Relaxed structures: Fm-3m MgS(100) on Fm-3m LaN(100)

1 cell of MgS(100) on 1 of LaN(100), with [01-1] along [011]; the film is strained by +2.1% and +2.1% in the plane and −1.0% along its normal. The learned potential PET-MAD placed the film on the substrate, for up to three pairs of terminations. DFT then relaxed up to 6 Å on each side of the interface, with the rest of the substrate held and the rest of the film rigid, and the same atoms of each slab alone.

The interface (9 La, 7 Mg, 9 N and 7 S atoms), relaxed in r2SCAN+rVV10:
32
Lattice="3.7406 0 0 0 3.7406 0 0 0 53.76" pbc="T T F"
La 0.002 0.002 7.41
N 1.864 1.858 7.503
N 3.737 0.003 9.855
La 1.873 1.87 9.936
La 0 0 12.531
N 1.87 1.87 12.531
N 0 0 15.176
La 1.87 1.87 15.176
La 0 0 17.821
N 1.87 1.87 17.821
N 0 0 20.466
La 1.87 1.87 20.466
La 0 0 23.111
N 1.87 1.87 23.111
N 3.736 0.01 25.772
La 1.872 1.865 25.762
N 1.868 1.878 28.345
La 0.001 3.736 28.351
Mg 1.868 1.876 30.906
S 3.738 0.007 31.164
S 1.868 1.876 33.617
Mg 3.738 0.006 33.687
S 3.738 0.006 36.218
Mg 1.868 1.876 36.218
Mg 3.738 0.006 38.782
S 1.868 1.876 38.782
S 3.738 0.006 41.347
Mg 1.868 1.876 41.347
S 1.867 1.873 43.883
Mg 3.74 0.006 43.956
Mg 1.866 1.877 46.365
S 3.737 0.002 46.543

The strained slab of Fm-3m MgS(100) alone (7 Mg and 7 S atoms), relaxed in r2SCAN+rVV10:
14
Lattice="3.7406 0 0 0 3.7406 0 0 0 28.8" pbc="T T F"
S 3.738 3.731 6.623
Mg 1.867 1.863 6.803
Mg 3.739 3.734 9.223
S 1.869 1.863 9.286
Mg 1.87 1.867 11.835
S 3.74 3.737 11.835
S 1.87 1.867 14.4
Mg 3.74 3.737 14.4
Mg 1.87 1.867 16.965
S 3.74 3.737 16.965
S 1.869 1.863 19.5
Mg 0.001 3.737 19.573
Mg 1.868 1.867 21.983
S 3.739 3.734 22.16
